Relaxed structures: amorphous Si77Y13Mg10 oxide

A learned potential made each cell by melting and quenching, and DFT then relaxed it at 0 K.

A cell of the glass, with its volume free (Mg4O64Si27Y4), relaxed in r2SCAN+rVV10:
99
Lattice="11.141 0 0 0 11.141 0 0 0 11.141" pbc="T T T"
O 8.18 10.367 0.151
Si 8.785 3.896 0.285
Si 3.713 3.829 0.371
O 7.555 4.995 0.492
Si 1.559 1.739 0.713
Mg 3.357 10.276 0.713
O 2.329 3.161 0.941
O 6.423 7.124 1.069
O 1.945 8.246 1.288
O 4.481 4.706 1.434
O 4.725 9.224 1.403
O 2.097 0.396 1.488
O 0.135 1.834 1.633
Si 8.061 10.412 1.734
O 9.061 3.277 1.765
Si 5.879 8.374 2.007
O 7.427 0.713 2.109
Si 10.494 3.035 2.432
O 0.284 4.351 2.445
O 7.188 9.225 2.42
O 9.54 10.203 2.452
Mg 0.475 11.136 2.536
Y 6.283 5.019 2.598
Si 1.669 8.061 2.874
O 6.682 3.065 3.174
O 1.321 6.545 3.282
O 0.602 9.231 3.319
Si 7.018 1.535 3.441
O 8.047 5.823 3.445
O 5.417 7.491 3.361
O 9.729 7.875 3.523
O 2.984 8.414 3.699
Si 0.703 5.153 3.771
Si 10.116 9.472 3.877
O 10.369 2.562 3.964
O 5.708 0.844 4.131
Si 9.192 6.538 4.209
O 10.691 0.012 4.297
O 8.232 1.19 4.514
Si 4.302 7.959 4.483
O 10.472 5.526 4.594
Si 9.803 1.291 4.811
O 1.544 4.227 4.784
O 4.059 6.669 5.433
O 4.65 9.248 5.367
O 9.421 9.414 5.419
Si 5.421 1.094 5.697
O 8.869 6.863 5.822
O 3.83 1.014 5.943
O 6.957 8.633 6.079
O 5.981 2.532 6.155
O 8.247 3.934 6.212
O 10.146 1.566 6.341
Si 1.986 3.92 6.342
Si 8.508 8.386 6.284
O 3.554 4.274 6.388
O 5.949 5.187 6.503
Si 4.401 5.623 6.618
Si 5.681 9.502 6.602
O 6.135 11.072 6.587
O 1.834 2.367 6.82
Si 6.771 3.795 6.76
Y 9.985 4.91 6.821
Si 2.958 1.263 7.286
O 1.082 4.851 7.295
Si 9.986 1.728 7.935
O 8.759 8.47 7.892
O 2.392 11.025 7.889
O 5.132 9.098 8.024
O 3.976 6.222 8.061
O 8.375 1.423 8.278
O 10.367 3.226 8.346
O 3.923 1.938 8.432
O 6.812 3.605 8.403
O 10.126 6.24 8.547
O 10.532 0.389 8.678
Mg 3.619 9.768 8.929
Si 7.354 2.315 9.195
Si 9.446 7.548 9.181
Y 8.743 10.384 9.327
Mg 1.105 11 9.366
O 6.233 1.208 9.506
Y 0.615 4.787 9.595
Si 4.147 6.107 9.663
Si 4.641 1.418 9.801
O 10.167 8.793 9.861
O 5.724 5.957 9.972
O 8.117 7.104 10.056
O 3.275 4.791 10.194
O 2.038 9.409 10.187
O 4.069 0.011 10.28
O 1.292 1.541 10.316
O 1.065 6.721 10.371
O 3.567 7.442 10.373
O 8.136 2.717 10.534
Si 2.018 7.893 10.808
O 4.581 2.596 10.912
O 10.132 4.511 10.897
Si 6.98 6.357 10.897

A cell of the glass, with its volume free (Mg3O66Si27Y6), relaxed in r2SCAN+rVV10:
102
Lattice="11.3937 0 0 0 11.3937 0 0 0 11.3937" pbc="T T T"
Y 6.005 7.809 0.122
Y 8.131 10.81 0.111
O 7.953 5.098 0.4
O 2.585 9.542 0.562
O 5.055 10.5 0.79
O 8.147 8.679 0.901
Si 4.573 2.869 1.038
Si 2.763 7.947 0.97
O 9.031 1.152 1.078
O 5.619 4.104 1.068
O 5.418 1.59 1.604
O 4.234 7.729 1.632
O 9.822 3.736 1.717
Si 8.722 4.94 1.795
Si 5.421 0.061 2.061
Si 9.685 2.133 2.134
O 3.432 3.185 2.142
O 1.663 7.577 2.122
O 9.275 6.447 2.154
Si 8.29 7.768 2.198
O 6.932 11.006 2.407
O 11.131 1.533 2.595
O 6.788 7.356 2.577
O 7.669 4.513 2.982
O 4.38 11.241 3.299
O 8.939 8.737 3.413
O 8.807 2.231 3.572
Si 1.582 8.221 3.575
O 1.793 0.253 3.722
Si 3.049 3.476 3.666
O 0.183 9.02 3.684
O 2.861 9.23 3.75
Si 0.758 1.492 3.838
Y 5.116 8.078 3.757
O 1.567 2.874 3.891
O 2.953 5.044 3.99
Si 8.211 3.625 4.21
Si 3.081 10.808 4.193
Y 7.813 10.671 4.344
Si 10.222 8.603 4.401
O 4.167 2.838 4.709
O 1.641 7.148 4.771
O 9.374 4.612 4.876
O 6.127 9.638 4.868
O 10.33 7.132 5.049
O 11.287 1.259 5.193
Si 2.855 6.132 5.185
O 7.096 3.27 5.338
O 4.229 6.917 5.286
O 9.85 9.8 5.461
Si 9.439 5.967 5.717
O 3.428 10.812 5.754
O 7.074 0.656 5.861
O 8.028 6.637 6.247
Mg 5.369 11.021 6.153
O 9.129 2.229 6.337
Si 3.979 2.61 6.308
Si 7.514 2.092 6.404
O 2.37 2.388 6.392
Si 10.536 1.554 6.579
O 2.294 5.465 6.573
O 0.829 9.589 6.792
Si 10.692 10.037 6.902
O 4.793 1.439 7.026
O 10.362 0.147 7.35
O 4.247 3.896 7.339
O 9.94 5.703 7.301
O 11.385 2.61 7.484
Si 1.573 2.256 7.793
Si 8.359 6.252 7.828
Si 2.982 4.776 7.884
Mg 0.437 7.848 7.897
O 10.122 8.871 7.895
O 7.824 9.916 7.867
O 5.182 10.255 7.946
O 7.176 2.44 7.957
Y 2.825 10.304 7.993
O 7.455 5.017 8.244
O 1.833 0.835 8.393
O 1.901 3.695 8.564
Mg 11.063 4.512 8.655
O 2.129 8.309 8.789
Si 6.514 10.211 8.846
Si 7.871 3.594 8.946
O 8.509 7.37 8.938
O 3.336 5.879 8.979
Si 8.742 9.034 8.973
O 0.715 6.229 9.05
O 9.419 3.613 9.232
Y 5.051 1.588 9.353
Si 2.164 6.871 9.564
O 6.668 0.182 9.77
O 7.028 9.098 9.94
O 3.657 11.233 9.996
O 9.456 9.904 10.114
O 6.786 3.403 10.181
O 4.447 8.748 10.382
O 5.855 5.952 10.565
O 4.089 2.6 10.941
Si 3.879 10.069 11.076
Si 6.479 4.668 11.224
O 2.336 6.955 11.157

A cell of the glass, with its volume free (Mg4O66Si28Y4), relaxed in r2SCAN+rVV10:
102
Lattice="11.0334 0 0 0 11.0334 0 0 0 11.0334" pbc="T T T"
O 9.229 9.28 -0.001
O 9.872 0.628 0.517
O 3.559 1.509 0.72
O 2.679 4.615 0.767
O 0.122 6.33 0.795
O 2.938 7.793 0.838
Si 5.993 9.952 0.898
Si 10.544 1.972 1.119
Si 1.717 8.899 1.144
Si 9.032 10.412 1.145
O 7.626 3.021 1.169
O 7.418 10.599 1.191
O 2.282 10.353 1.297
Si 7.312 7.312 1.395
O 5.986 8.368 1.43
Si 3.447 0.313 1.808
O 6.592 5.902 1.76
O 4.889 10.652 1.828
O 0.952 1.785 1.862
Si 2.898 4.768 2.291
Si 0.578 6.668 2.291
Mg 4.347 7.573 2.259
O 9.617 2.365 2.411
O 8.375 7.81 2.446
O 0.901 8.269 2.423
O 9.515 10.304 2.691
Si 8.013 3.018 2.794
O 4.316 5.543 2.756
Si 5.914 5.174 3.039
O 1.817 5.87 2.983
O 6.305 3.617 3.149
O 2.985 0.909 3.227
Si 1.839 2.077 3.214
O 2.684 3.455 3.188
O 8.701 4.459 3.301
O 10.463 6.432 3.401
O 3.847 8.809 3.567
O 7.848 1.975 4.093
Y 9.954 0.925 4.237
Y 9.634 8.551 4.167
Si 9.663 5.268 4.272
O 6.371 5.966 4.373
O 0.839 2.061 4.458
O 0.193 10.205 4.657
Mg 6.143 2.886 5.041
Si 4.068 9.343 5.036
O 10.81 4.616 5.16
Mg 1.176 6.119 5.213
O 8.77 6.274 5.215
O 4.878 10.781 5.316
O 4.736 4.139 5.419
O 0.512 7.889 5.594
Si 7.309 5.655 5.672
O 5.13 8.373 5.824
Si 1.018 9.429 5.82
O 2.638 9.472 5.805
O 8.808 9.427 5.991
O 7.519 4.088 6.091
O 2.266 4.87 6.151
O 10.212 1.46 6.48
Y 0.945 3.122 6.486
Si 3.844 4.819 6.528
Si 5.433 0.1 6.794
O 2.713 1.94 6.79
O 5.374 1.761 6.928
O 6.78 6.545 6.888
O 4.142 6.34 7
Si 5.385 7.349 7.033
O 6.968 10.8 7.148
O 0.568 10.19 7.228
Si 8.301 9.883 7.433
Y 8.451 2.767 7.644
Si 10.716 0.419 7.691
Si 3.942 2.321 7.694
O 4.105 3.941 7.929
O 4.517 10.51 7.97
O 10.321 3.562 8.24
O 9.241 10.997 8.222
O 5.549 8.168 8.397
O 8.137 8.748 8.593
O 0.392 1.34 8.822
O 1.709 3.617 9.129
Si 4.725 9.356 9.082
O 3.932 1.742 9.21
Si 0.308 2.928 9.377
O 7.603 3.13 9.5
O 3.286 8.777 9.524
O 10.027 7.247 9.579
O 1.666 6.688 9.713
Mg 3.3 4.525 9.944
Si 8.726 8.161 9.978
O 4.227 6.239 10.057
Si 3.117 7.307 10.211
Si 0.331 7.215 10.447
O 5.531 9.859 10.385
Si 4.615 1.938 10.638
O 6.118 1.317 10.78
Si 6.802 2.849 10.841
O 5.205 3.488 10.803
O 7.706 7.243 10.843
O 10.726 2.964 10.89
O 0.738 8.737 10.915

A cell of the glass, with its volume free (Mg3O63Si27Y4), relaxed in r2SCAN+rVV10:
97
Lattice="10.9531 0 0 0 10.9531 0 0 0 10.9531" pbc="T T T"
Si 1.32 6.796 0.031
O 7.978 3.399 0.094
Mg 3.751 4.838 0.139
Si 8.359 7.683 0.277
O 6.83 8.098 0.286
O 10.71 2.165 0.351
O 4.541 9.223 0.435
O 9.298 8.972 0.598
O 0.88 8.202 0.669
O 2.109 5.746 0.929
O 2.564 3.151 1.031
O 3.719 0.701 1.192
Y 0.584 4.129 1.441
O 8.704 6.615 1.415
Si 10.687 9.081 1.406
O 0.13 10.651 1.436
Si 10.336 1.12 1.626
Si 4.447 10.274 1.624
O 8.808 1.143 1.944
Si 3.577 2.207 1.856
O 4.952 3.076 1.894
Y 7.228 2.67 1.966
O 5.889 10.839 2.263
O 9.655 4.385 2.38
O 7.057 4.835 2.469
Si 8.511 5.506 2.584
O 0.307 1.933 2.71
O 10.606 8.482 2.905
O 3.795 9.433 2.894
Mg 5.218 4.929 2.994
O 4.526 6.717 2.959
O 2.897 1.794 3.349
Si 4.564 8.123 3.603
Si 1.422 2.201 3.839
Si 6.239 10.342 3.779
O 1.28 3.827 3.907
O 6.075 8.742 3.873
O 8.69 6.258 4.018
O 7.073 2.595 4.159
O 7.625 10.93 4.321
Si 10.872 8.93 4.431
O 4.278 4.233 4.494
O 10.109 10.371 4.612
O 5.133 0.079 4.826
O 1.416 9.315 4.803
O 1.913 6.198 4.899
Si 7.734 1.47 4.996
O 3.82 8.156 5.115
O 0.983 1.328 5.175
Si 1.193 4.773 5.267
Si 9.523 6.346 5.385
O 10.264 7.801 5.425
Si 10.472 0.648 5.549
O 9.27 1.726 5.486
O 10.59 5.133 5.482
O 6.249 5.643 5.645
Si 4.839 4.831 5.813
Y 2.969 10.29 5.757
Si 2.936 6.99 5.857
Si 5.415 0.584 6.39
O 6.946 1.191 6.492
O 1.856 3.952 6.455
O 3.902 5.951 6.588
O 4.057 1.35 6.683
O 8.552 6.205 6.679
Si 6.963 6.385 6.907
O 5.028 3.73 7.02
O 2.141 7.803 7.017
O 6.664 7.959 6.969
O 10.353 0.162 7.126
O 5.224 10.127 7.183
O 1.975 0.009 7.575
Mg 8.412 0.598 7.947
Y 2.875 2.795 7.871
Si 6.265 9.129 8.031
O 10.907 6.461 8.128
Si 0.576 10.535 8.185
O 6.407 5.619 8.261
Si 1.126 7.581 8.251
O 0.351 8.976 8.44
Si 5.691 4.164 8.463
O 7.48 10.037 8.493
O 6.948 3.127 8.669
O 9.242 4.578 9
O 9.277 2.041 9.082
O 1.034 2.766 9.061
O 5.339 8.406 9.124
Si 9.91 5.991 9.335
O 4.4 3.913 9.418
Si 8.314 3.361 9.53
O 0.148 0.293 9.564
O 2 7.156 9.551
Si 10.849 1.884 9.7
O 8.809 7.09 9.761
O 10.93 5.819 10.645
Si 5.303 7.929 10.681
O 4.708 6.49 10.909

A cell of the glass, with its volume free (Mg4O64Si27Y4), relaxed in r2SCAN+rVV10:
99
Lattice="11.1152 0 0 0 11.1152 0 0 0 11.1152" pbc="T T T"
Si 5.192 6.814 0.078
O 6.476 5.904 0.231
O 3.801 5.995 0.177
Si 10.486 6.598 0.184
Si 7.885 5.162 0.481
Si 3.202 4.616 0.812
O 2.847 8.963 0.93
O 0.718 10.276 0.878
O 5.262 8.098 1.021
O 8.881 1.733 1.154
O 1.768 4.723 1.494
O 10.766 6.16 1.729
Si 4.165 8.952 1.829
O 8.781 10.064 1.779
O 4.724 10.483 1.857
O 10.614 3.508 2.017
O 8.216 4.93 2.007
O 4.199 4.379 2.077
O 4.352 1.893 2.33
Si 0.374 4.83 2.269
Si 9.843 2.158 2.392
Si 0.597 10.707 2.46
O 10.968 1.027 2.557
Si 5.058 0.517 2.914
O 6.63 0.787 3.004
O 2.056 10.94 3.148
Si 4.46 3.3 3.232
O 6.357 7.07 3.259
O 3.861 8.347 3.275
O 10.862 9.63 3.32
Si 9.216 9.721 3.265
O 8.804 2.3 3.646
Y 7.329 5.288 3.823
O 5.891 3.591 3.896
O 0.64 4.879 3.851
O 8.559 8.365 3.856
Si 7.8 1.085 4.119
Si 6.972 8.153 4.256
O 8.759 10.919 4.296
O 4.304 0.289 4.369
O 1.881 7.143 4.425
O 3.413 3.235 4.503
Si 3.187 8.069 4.722
O 6.246 9.468 4.715
Si 2.677 10.994 4.664
Si 1.126 5.862 5.017
O 2.686 9.501 5.284
O 6.941 1.412 5.449
O 7.187 7.092 5.566
O 2.008 0.816 5.744
Mg 6.265 3.196 5.82
O 7.87 4.363 5.798
O 10.883 6.269 5.796
Mg 5.767 10.906 5.823
O 4.092 7.399 5.859
Si 3.303 3.882 6.016
O 2.165 5.056 5.986
O 4.788 4.487 6.408
Si 7.538 7.318 7.108
O 2.956 3.004 7.324
Si 10.298 6.504 7.274
O 9.097 7.608 7.308
O 4.43 11.037 7.253
Si 8.096 4.579 7.365
Y 4.553 6.382 7.575
O 6.478 8.387 7.708
Y 2.47 0.901 7.817
O 9.6 5.076 7.753
O 7.107 5.866 7.82
O 6.781 0.579 7.85
O 9.46 1.603 7.855
O 7.422 3.204 7.985
O 0.362 7.122 8.138
Si 7.912 1.653 8.32
Si 5.305 0.273 8.576
O 0.938 2.279 8.717
O 2.654 6.031 8.75
Mg 2.152 3.895 9.003
Si 10.613 1.651 9.101
O 4.585 1.474 9.324
Si 1.444 6.989 9.341
Si 6.317 8.726 9.34
O 5.448 10.071 9.507
O 10.649 0.158 9.65
O 5.271 7.442 9.651
O 1.77 8.527 9.813
O 7.847 1.339 9.934
O 7.706 8.788 10.04
O 9.99 2.779 10.136
O 2.545 11.06 10.264
O 0.683 6.038 10.433
O 3.098 3.46 10.783
O 9.118 5.857 10.804
Si 8.589 2.451 10.877
O 7.619 3.714 10.899
Y 9.366 9.933 10.879
Mg 3.574 1.518 10.951
Si 1.928 9.734 10.958
O 10.424 8.146 11.058

A cell of the glass, with its volume free (Mg3O66Si27Y6), relaxed in r2SCAN+rVV10:
102
Lattice="11.0611 0 0 0 11.0611 0 0 0 11.0611" pbc="T T T"
O 0.73 4.412 0.17
Si 10.957 7.509 0.239
Si 1.95 5.519 0.267
O 10.843 10.81 0.255
O 2.549 10.143 0.545
O 7.537 8.77 0.668
O 5.235 10.134 0.817
O 10.174 2.569 0.861
O 1.867 2.321 0.972
Si 4.864 5.259 0.973
Si 3.842 10.95 0.974
O 5.551 3.677 1.128
O 1.173 6.762 1.057
O 3.214 5.138 1.222
Si 0.507 3.193 1.262
O 10.32 8.566 1.286
Si 7.204 3.361 1.368
Y 7.864 6.727 1.471
Si 10.375 10.152 1.652
O 8.142 4.524 1.836
O 5.705 6.323 1.773
O 9.004 0.054 1.856
O 3.933 0.895 2.189
O 7.118 1.965 2.295
O 0.601 3.958 2.684
Si 8.314 1.054 2.971
Mg 0.583 6.463 3.129
O 0.016 10.175 3.093
O 9.729 6.738 3.261
Y 4.583 2.413 3.514
O 9.32 2.103 3.627
O 5.53 4.365 3.85
O 7.664 0.044 4.035
O 2.374 10.447 3.954
O 2.67 3.008 4.101
O 1.352 7.96 4.112
Si 1.3 3.773 4.184
O 7.395 6.39 4.159
Si 1.03 9.539 4.196
O 5.054 10.829 4.156
O 1.452 5.351 4.579
Si 8.954 6.672 4.654
Si 6.245 5.406 4.764
O 6.519 8.864 4.949
Si 3.661 10.309 4.858
Si 6.489 10.493 4.891
Si 9.921 2.175 5.149
O 0.198 3.072 5.128
O 3.855 8.671 5.097
O 5.108 6.508 5.37
O 10.15 0.646 5.5
O 9.07 8.034 5.548
O 9.328 5.432 5.626
O 5.058 2.283 5.704
Si 5.29 8.103 5.657
O 0.646 9.798 5.743
Y 2.554 6.698 5.822
O 8.836 2.9 6.125
O 6.861 4.68 6.141
O 3.669 0.041 6.27
O 6.335 0.051 6.376
Si 4.983 0.972 6.648
Si 8.489 4.42 6.597
Si 10.914 10.843 6.732
Mg 5.152 3.711 7.116
Si 9.116 8.574 7.088
O 5.163 8.458 7.208
O 9.492 10.138 7.236
O 0.534 1.167 7.326
O 3.432 4.783 7.45
O 1.754 7.48 7.562
O 7.702 8.41 7.805
O 10.233 7.718 7.894
O 4.947 1.546 8.12
O 8.765 4.677 8.13
O 0.725 9.923 8.249
O 1.175 3.632 8.329
Si 0.624 8.291 8.338
O 6.118 6.478 8.395
Si 6.243 8.08 8.365
Si 0.512 2.157 8.563
Si 2.559 4.428 8.752
O 6.068 3.887 8.851
O 10.11 2.316 9.21
Si 6.198 5.35 9.536
O 1.502 1.341 9.652
O 2.23 5.711 9.741
O 5.877 8.899 9.674
O 3.242 3.328 9.823
Y 5.778 1.993 9.987
O 0.644 8.199 10.023
Y 9.323 4.422 10.184
Mg 1.3 10.323 10.171
O 7.112 0.101 10.385
O 4.861 5.547 10.44
O 7.445 5.562 10.521
Si 2.604 2.054 10.621
Y 9.151 1.018 10.702
O 3.9 1.092 10.768
O 7.692 2.777 10.949
O 9.834 6.427 11.033
Si 6.506 9.713 10.962
